Relaxed structures: P63/mmc ScAl3C3(0001) on P63/mmc InGaO3(0001)

2 cells of ScAl3C3(0001) on 2 of InGaO3(0001), with [2-1-10] along [2-1-10]; the film is strained by −0.6% and −0.6% in the plane and +0.4% along its normal. The learned potential PET-MAD placed the film on the substrate, for up to three pairs of terminations. DFT then relaxed up to 6 Å on each side of the interface, with the rest of the substrate held and the rest of the film rigid, and the same atoms of each slab alone.

The interface (18 Al, 18 C, 6 Ga, 6 In, 18 O and 6 Sc atoms), relaxed in r2SCAN+rVV10:
72
Lattice="-1.6608 2.8765 0 -4.9823 -2.8765 0 0 0 57.6" pbc="T T F"
O -3.718 -0.233 7.11
Ga -4.609 1.171 7.811
O -3.278 -1.892 9.592
O -1.703 0.935 9.675
In -0.042 -0.024 10.63
In -3.291 0.019 10.787
O -4.972 -0.952 11.717
O -1.672 -0.963 11.794
Ga -4.982 -0.959 13.711
Ga -1.661 -0.959 13.711
O -3.322 0 13.711
O 0 0 13.711
O -4.982 -0.959 15.666
O -1.661 -0.959 15.666
In -3.322 0 16.718
In 0 0 16.718
O -3.321 -1.918 17.769
O -1.661 0.959 17.769
Ga -3.321 -1.918 19.725
O -3.322 0 19.725
O 0 0 19.725
Ga -1.661 0.959 19.725
O -5.02 0.935 21.63
O -1.613 0.981 21.733
In -3.321 0.014 22.567
In -1.649 2.856 22.877
O -4.812 -0.905 23.736
O -1.857 -1.028 23.813
O -1.646 2.765 25.228
Ga -5.013 -1.096 25.626
Sc -1.817 -0.714 25.855
C -3.664 -1.536 27.133
C -2.019 1.142 27.36
Al -3.741 0.271 27.924
Al -0.243 0.262 27.899
Al -2.019 1.195 29.769
C -0.347 0.246 29.924
C -3.721 0.285 29.938
Al -3.71 -1.629 30.071
Al -3.698 0.273 31.951
Al -0.376 0.274 31.951
C -3.697 -1.643 32.667
C -2.036 1.234 32.667
Sc -5.359 -0.685 34.126
Sc -2.037 -0.685 34.126
C -3.697 0.275 35.583
C -0.376 0.275 35.583
Al -3.696 -1.643 36.298
Al -2.036 1.233 36.298
C -3.698 -1.645 38.313
Al -3.698 0.273 38.313
Al -0.376 0.273 38.313
C -2.037 1.232 38.313
Al -3.697 -1.643 40.329
Al -2.036 1.234 40.329
C -3.697 0.274 41.043
C -0.376 0.274 41.043
Sc -5.357 -0.684 42.503
Sc -2.036 -0.684 42.503
C -3.697 -1.644 43.961
C -2.037 1.232 43.961
Al -3.698 0.275 44.678
Al -0.377 0.275 44.678
Al -3.69 -1.638 46.745
C -3.701 0.273 46.744
C -0.37 0.279 46.65
Al -2.042 1.231 46.706
Al -0.468 0.222 48.617
Al -3.607 0.326 48.869
C -1.952 1.284 49.266
C -3.791 -1.698 49.479
Sc -5.489 -0.757 50.527

The strained slab of P63/mmc ScAl3C3(0001) alone (18 Al, 18 C and 6 Sc atoms), relaxed in r2SCAN+rVV10:
42
Lattice="-1.6608 2.8765 0 -4.9823 -2.8765 0 0 0 38.4" pbc="T T F"
Sc -2.13 -0.76 6.984
C -2.094 1.179 7.987
C -3.601 -1.609 8.231
Al -0.267 0.316 8.661
Al -3.76 0.217 8.884
Al -3.678 -1.654 10.798
C -0.359 0.262 10.772
Al -2.013 1.225 10.825
C -3.671 0.268 10.865
Al -3.673 0.266 12.84
Al -0.351 0.266 12.84
C -3.672 -1.65 13.556
C -2.012 1.226 13.556
Sc -5.334 -0.693 15.015
Sc -2.013 -0.693 15.015
C -3.672 0.267 16.473
C -0.351 0.268 16.473
Al -3.672 -1.651 17.188
Al -2.011 1.225 17.188
C -3.673 -1.652 19.203
Al -3.673 0.265 19.202
Al -0.351 0.265 19.202
C -2.012 1.224 19.203
Al -3.672 -1.65 21.218
Al -2.011 1.226 21.218
C -3.673 0.266 21.933
C -0.351 0.266 21.933
Sc -5.333 -0.692 23.392
Sc -2.011 -0.692 23.392
C -3.673 -1.652 24.851
C -2.012 1.225 24.851
Al -3.673 0.267 25.568
Al -0.352 0.267 25.568
C -0.345 0.271 27.539
Al -3.665 -1.646 27.635
C -3.676 0.265 27.634
Al -2.017 1.224 27.595
Al -0.444 0.214 29.506
Al -3.582 0.318 29.759
C -1.927 1.276 30.155
C -3.767 -1.706 30.369
Sc -5.464 -0.765 31.416
